Relaxed point defects in AlP (F-43m)

Each is one defect in a periodic cell, named by the atoms that it adds and removes. Nearby atoms may have rearranged, and its site needn't be the most stable one. Unless it was free, the lattice is the bulk crystal's, which may come from another functional.

Pd in place of one Al atom (Al26P27Pd, charge -1, atomic moments summing to 1.2 μB), relaxed in r2SCAN:
54
Lattice="-8.2192 0 8.2192 0 8.2192 8.2192 -8.2192 8.2192 0" pbc="T T T"
Al -2.72 0.005 2.725
Al -2.724 5.446 2.725
Al -8.226 5.513 2.727
Al -5.448 8.214 2.773
P -4.108 4.101 4.111
P -6.836 6.839 4.128
P -9.583 9.592 4.121
Al -5.499 0.006 5.496
Al -5.492 5.445 5.497
Al -8.212 8.211 5.484
Al -10.951 10.96 5.489
P -4.122 6.842 6.837
P -9.587 12.347 6.849
P -6.859 4.064 6.858
P -9.583 6.841 6.857
P -12.321 9.59 6.854
P -6.85 9.599 6.852
Pd -8.222 0.143 8.218
Al -8.218 5.446 8.22
Al -13.715 5.513 8.213
Al -2.72 5.516 8.227
Al -10.957 8.211 8.226
Al -5.479 8.212 8.214
Al -8.218 10.976 8.22
Al -13.704 10.921 8.258
P -9.58 4.064 9.58
P -12.312 6.84 9.602
P -6.855 6.842 9.582
P -9.587 9.599 9.588
P -4.114 9.591 9.583
P -12.32 12.345 9.585
P -6.849 12.346 9.591
P -9.559 15.103 9.57
P -14.996 9.545 9.667
Al -8.224 8.211 10.957
Al -16.399 10.923 10.957
Al -10.961 10.969 10.963
Al -5.484 10.96 10.951
Al -13.696 13.695 10.962
P -9.602 6.841 12.313
P -12.329 9.606 12.328
P -6.855 9.593 12.319
P -15.071 12.346 12.338
P -9.586 12.347 12.318
P -12.33 15.079 12.328
Al -8.211 5.516 13.715
Al -10.986 8.222 13.669
Al -8.264 10.926 13.699
Al -13.694 10.969 13.697
Al -10.961 13.695 13.696
P -9.664 9.561 14.988
P -12.339 12.347 15.072
P -15.092 15.104 15.097
Al -10.955 10.925 16.394

Pd in place of one Al atom (Al26P27Pd, charge +1), relaxed in r2SCAN:
54
Lattice="-8.2192 0 8.2192 0 8.2192 8.2192 -8.2192 8.2192 0" pbc="T T T"
Al -2.74 0.085 2.742
Al -2.718 5.406 2.72
Al -8.183 5.522 2.742
Al -5.386 8.149 2.838
Al -8.199 10.922 2.765
P -4.107 4.084 4.11
P -9.572 9.589 4.144
P -6.83 6.83 4.161
Al -2.824 8.162 5.394
Al -5.481 0.086 5.475
Al -5.497 5.404 5.502
Al -10.954 5.495 5.485
Al -8.206 8.207 5.509
Al -10.947 10.97 5.493
Al -5.486 10.969 5.491
P -4.155 6.834 6.83
P -6.872 4.033 6.867
P -9.574 6.832 6.864
P -12.297 9.587 6.866
P -6.854 9.609 6.856
P -9.583 12.354 6.852
Pd -8.214 0.21 8.225
Al -8.219 5.436 8.221
Al -2.733 5.527 8.177
Al -10.932 8.205 8.231
Al -5.503 8.209 8.208
Al -13.681 10.92 8.234
Al -2.758 10.921 8.196
Al -8.22 10.977 8.221
Al -13.702 5.525 8.258
P -9.534 15.156 9.545
P -9.568 4.031 9.571
P -12.281 6.832 9.61
P -6.862 6.835 9.572
P -9.586 9.606 9.583
P -4.14 9.592 9.573
P -12.316 12.357 9.595
P -6.854 12.354 9.585
P -14.956 9.456 9.71
Al -8.23 8.207 10.93
Al -10.948 10.971 10.949
Al -5.491 10.973 10.946
Al -5.486 5.497 10.952
P -9.61 6.836 12.281
P -12.326 9.633 12.328
P -6.868 9.592 12.293
P -15.059 12.357 12.345
P -9.598 12.36 12.312
P -12.33 15.083 12.328
Al -8.259 5.527 13.698
Al -8.245 10.924 13.673
P -9.693 9.472 14.954
P -12.344 12.358 15.062
P -15.119 15.157 15.117

Pd in place of one Al atom (Al26P27Pd, charge -3), relaxed in r2SCAN:
54
Lattice="-8.2192 0 8.2192 0 8.2192 8.2192 -8.2192 8.2192 0" pbc="T T T"
P -4.118 4.111 4.102
P -6.861 6.844 4.089
P -9.599 9.586 4.09
Al -5.502 5.479 5.482
Al -8.228 8.21 5.455
Al -10.963 10.944 5.477
P -6.858 4.085 6.842
P -9.6 6.836 6.839
P -4.104 6.837 6.841
P -12.351 9.585 6.84
P -6.854 9.587 6.838
P -9.602 12.337 6.837
Pd -8.235 0.048 8.202
Al -8.227 5.447 8.213
Al -10.985 8.21 8.211
Al -5.468 8.208 8.209
Al -8.23 10.97 8.21
Al -13.745 10.909 8.276
Al -10.925 13.729 8.273
P -9.598 4.084 9.582
P -12.352 6.844 9.577
P -6.857 6.84 9.583
P -15.078 9.568 9.583
P -9.602 9.587 9.585
P -4.109 9.583 9.587
P -12.338 12.324 9.568
P -6.859 12.337 9.581
P -9.583 15.075 9.573
Al -10.958 5.479 10.936
Al -13.743 8.27 10.915
Al -16.383 10.909 10.914
Al -5.494 10.949 10.945
Al -8.288 13.729 10.912
Al -10.932 16.372 10.919
Al -8.232 8.207 10.971
Al -10.985 10.96 10.973
Al -13.699 13.667 10.96
P -9.599 6.836 12.335
P -12.337 9.562 12.322
P -6.854 9.582 12.328
P -15.091 12.324 12.321
P -9.583 12.321 12.323
P -12.341 15.064 12.318
Al -10.93 8.267 13.728
Al -8.288 10.906 13.727
Al -13.687 10.959 13.672
Al -16.387 13.728 13.732
Al -10.978 13.666 13.68
Al -13.742 16.372 13.725
P -9.6 9.575 15.056
P -12.336 12.322 15.076
P -15.089 15.075 15.073
Al -10.932 10.907 16.369
Al -13.748 13.728 16.37

Pd in place of one Al atom (Al26P27Pd, charge -2, atomic moments summing to 0.6 μB), relaxed in r2SCAN:
54
Lattice="-8.2192 0 8.2192 0 8.2192 8.2192 -8.2192 8.2192 0" pbc="T T T"
P -4.105 4.103 4.105
P -6.842 6.843 4.098
P -9.577 9.593 4.091
Al -5.478 5.479 5.483
Al -8.209 8.215 5.459
Al -10.963 10.931 5.476
P -6.845 4.106 6.848
P -4.091 6.844 6.843
P -9.586 6.857 6.845
P -6.834 9.59 6.838
P -9.593 12.308 6.836
P -12.349 9.588 6.859
Pd -8.211 0.047 8.213
Al -8.215 5.47 8.218
Al -10.975 8.213 8.223
Al -5.453 8.215 8.211
Al -8.214 10.954 8.215
Al -10.922 13.706 8.236
Al -13.727 10.944 8.275
P -9.535 15.039 9.547
P -9.584 4.105 9.586
P -12.345 6.847 9.588
P -6.841 6.858 9.586
P -15.046 9.599 9.619
P -9.594 9.59 9.592
P -4.083 9.591 9.577
P -12.32 12.343 9.581
P -6.837 12.308 9.594
Al -10.953 5.482 10.947
Al -13.719 8.262 10.939
Al -16.379 10.948 10.933
Al -8.233 13.704 10.931
Al -10.899 16.407 10.906
Al -8.221 8.213 10.973
Al -5.47 10.931 10.96
Al -10.968 10.968 10.973
Al -13.683 13.696 10.962
P -9.59 6.843 12.336
P -12.321 9.579 12.327
P -6.856 9.589 12.343
P -15.063 12.344 12.327
P -9.58 12.343 12.324
P -12.323 15.091 12.326
Al -10.929 8.262 13.718
Al -8.268 10.946 13.723
Al -13.675 10.968 13.681
Al -16.415 13.702 13.718
Al -10.961 13.693 13.689
Al -13.749 16.403 13.746
P -9.6 9.597 15.038
P -12.324 12.342 15.071
P -15.112 15.034 15.102
Al -10.919 10.942 16.377
Al -13.726 13.704 16.413

Pd in place of one Al atom (Al26P27Pd, atomic moments summing to 0.6 μB), relaxed in r2SCAN:
54
Lattice="-8.2192 0 8.2192 0 8.2192 8.2192 -8.2192 8.2192 0" pbc="T T T"
Al -5.491 5.49 0.03
Al -2.702 0.046 2.712
Al -2.732 5.444 2.728
Al -8.183 5.483 2.745
Al -5.443 8.209 2.787
P -4.108 4.092 4.11
P -6.831 6.838 4.135
P -9.567 9.592 4.121
Al -5.517 0.045 5.508
Al -5.484 5.443 5.495
Al -10.958 5.496 5.483
Al -0.034 5.488 5.479
Al -8.204 8.21 5.49
Al -10.965 10.941 5.48
P -4.116 6.843 6.831
P -6.844 9.6 6.85
P -9.595 12.313 6.841
P -6.863 4.08 6.859
P -9.582 6.854 6.859
P -12.33 9.586 6.872
Pd -8.222 0.114 8.219
Al -8.219 5.464 8.221
Al -2.722 5.496 8.189
Al -10.958 8.208 8.235
Al -5.478 8.209 8.205
Al -13.71 10.943 8.248
Al -8.217 10.958 8.221
P -9.509 15.071 9.545
P -9.578 4.079 9.578
P -12.32 6.84 9.606
P -6.855 6.855 9.579
P -9.594 9.599 9.59
P -4.107 9.59 9.565
P -6.84 12.312 9.599
P -12.32 12.355 9.593
P -15.007 9.538 9.674
Al -5.481 5.497 10.955
Al -8.232 8.21 10.951
Al -5.471 10.94 10.961
Al -16.409 10.952 10.963
Al -10.959 10.969 10.96
P -9.607 6.841 12.308
P -12.329 9.614 12.327
P -6.873 9.593 12.32
P -15.058 12.356 12.338
P -9.6 12.359 12.317
P -12.329 15.094 12.328
Al -10.989 8.221 13.658
Al -13.695 10.969 13.699
Al -8.257 10.954 13.692
P -9.653 9.558 14.984
P -12.34 12.357 15.062
P -15.138 15.07 15.124
Al -10.951 10.947 16.399
